Relaxed structures from a DFT study of WF6 adsorbed on Mo(110), with half a layer of O in threefold hollows (2×1)

They can include metastable forms and reference structures, such as a clean host or a free molecule. Learned potentials proposed many of the starting structures, and made any amorphous part.

A slab (F6Mo64O8W), relaxed in rev-vdW-DF2 with the first 32 atoms held:
79
Lattice="10.9054 0 0 -3.6351 10.2817 0 0 0 29.0377" pbc="T T F"
Mo 0.909 1.286 5.007
Mo 3.635 1.286 5.007
Mo 6.361 1.286 5.007
Mo 9.088 1.286 5.007
Mo 0 3.856 5.007
Mo 2.727 3.856 5.007
Mo 5.453 3.856 5.007
Mo 8.179 3.856 5.007
Mo -0.909 6.426 5.007
Mo 1.817 6.426 5.007
Mo 4.544 6.426 5.007
Mo 7.27 6.426 5.007
Mo -1.817 8.997 5.007
Mo 0.909 8.997 5.007
Mo 3.635 8.997 5.007
Mo 6.361 8.997 5.007
Mo 0 0 7.232
Mo 2.727 0 7.232
Mo 5.453 0 7.232
Mo 8.179 0 7.232
Mo -0.909 2.57 7.232
Mo 1.817 2.57 7.232
Mo 4.544 2.57 7.232
Mo 7.27 2.57 7.232
Mo -1.817 5.141 7.232
Mo 0.909 5.141 7.232
Mo 3.635 5.141 7.232
Mo 6.361 5.141 7.232
Mo -2.727 7.711 7.232
Mo 0 7.711 7.232
Mo 2.727 7.711 7.232
Mo 5.453 7.711 7.232
Mo 3.62 1.289 9.441
Mo 9.067 1.314 9.424
Mo 2.709 3.864 9.446
Mo 8.146 3.88 9.44
Mo 7.247 6.443 9.435
Mo 0.903 8.999 9.445
Mo 6.351 9.024 9.424
Mo 0.908 1.29 9.491
Mo 6.35 1.295 9.493
Mo -0.007 3.863 9.489
Mo 5.429 3.879 9.508
Mo -0.916 6.432 9.491
Mo 1.816 6.443 9.463
Mo 4.53 6.438 9.518
Mo -1.821 9 9.494
Mo 3.626 9.005 9.49
Mo 10.801 0.092 11.63
Mo 4.432 2.617 11.641
Mo 9.867 2.647 11.632
Mo 8.936 5.239 11.645
Mo 8.063 7.802 11.646
Mo 5.354 0.038 11.651
Mo 8.197 0.012 11.668
Mo 1.805 2.51 11.691
Mo 7.267 2.563 11.699
Mo 0.885 5.083 11.682
Mo 3.453 5.09 11.71
Mo 6.363 5.133 11.714
Mo 0.004 7.668 11.701
Mo 5.469 7.731 11.66
Mo 2.591 7.75 11.734
Mo -0.884 10.241 11.708
O 1.312 0.893 12.828
O 6.761 0.93 12.809
O 0.384 3.459 12.818
O 5.852 3.498 12.823
O -0.515 6.033 12.82
O -1.412 8.615 12.83
O 4.149 8.727 12.811
O 4.951 6.14 12.964
F 3.376 4.598 13.827
F 2.702 6.926 13.829
W 4.289 6.191 14.855
F 6.009 6.941 15.017
F 5.237 4.733 15.497
F 3.962 7.798 15.727
F 3.024 5.581 16.075

A slab (F6Mo64O8W), relaxed in vdW-DF2 with the first 32 atoms held:
79
Lattice="11.1831 0 0 -3.7277 10.5435 0 0 0 29.7772" pbc="T T F"
Mo 0.932 1.318 5.134
Mo 3.727 1.318 5.134
Mo 6.523 1.318 5.134
Mo 9.319 1.318 5.134
Mo 0 3.954 5.134
Mo 2.796 3.954 5.134
Mo 5.592 3.954 5.134
Mo 8.387 3.954 5.134
Mo -0.932 6.59 5.134
Mo 1.864 6.59 5.134
Mo 4.66 6.59 5.134
Mo 7.456 6.59 5.134
Mo -1.864 9.226 5.134
Mo 0.932 9.226 5.134
Mo 3.727 9.226 5.134
Mo 6.523 9.226 5.134
Mo 0 0 7.417
Mo 2.796 0 7.417
Mo 5.592 0 7.417
Mo 8.387 0 7.417
Mo -0.932 2.636 7.417
Mo 1.864 2.636 7.417
Mo 4.66 2.636 7.417
Mo 7.456 2.636 7.417
Mo -1.864 5.272 7.417
Mo 0.932 5.272 7.417
Mo 3.727 5.272 7.417
Mo 6.523 5.272 7.417
Mo -2.796 7.907 7.417
Mo 0 7.907 7.417
Mo 2.796 7.907 7.417
Mo 5.592 7.907 7.417
Mo 0.936 1.323 9.734
Mo 3.715 1.322 9.684
Mo 6.517 1.329 9.734
Mo 9.299 1.349 9.663
Mo -0.002 3.963 9.73
Mo 2.779 3.964 9.688
Mo 5.569 3.98 9.75
Mo 8.352 3.981 9.681
Mo -0.936 6.596 9.733
Mo 1.866 6.612 9.71
Mo 7.433 6.609 9.674
Mo -1.864 9.229 9.737
Mo 0.927 9.228 9.686
Mo 3.721 9.236 9.733
Mo 6.513 9.255 9.663
Mo 4.65 6.603 9.77
Mo 11.064 0.093 11.924
Mo 4.528 2.684 11.938
Mo 10.1 2.711 11.927
Mo 9.144 5.37 11.942
Mo 8.255 7.997 11.945
Mo 5.478 0.021 11.953
Mo 8.429 0.006 11.968
Mo 1.868 2.552 11.993
Mo 7.471 2.614 12.001
Mo 0.923 5.191 11.984
Mo 3.517 5.197 12.015
Mo 6.547 5.256 12.022
Mo 0.024 7.846 12.006
Mo 2.631 7.946 12.047
Mo 5.632 7.916 11.963
Mo -0.883 10.485 12.014
O 1.342 0.899 13.126
O 6.924 0.941 13.101
O 0.385 3.526 13.111
O 6 3.577 13.115
O -0.532 6.167 13.113
O -1.449 8.819 13.127
O 4.27 8.948 13.101
O 5.073 6.289 13.294
F 3.448 4.72 14.176
F 2.802 7.108 14.179
W 4.432 6.327 15.214
F 6.218 7.009 15.396
F 5.338 4.805 15.865
F 4.17 8.001 16.047
F 3.131 5.777 16.47
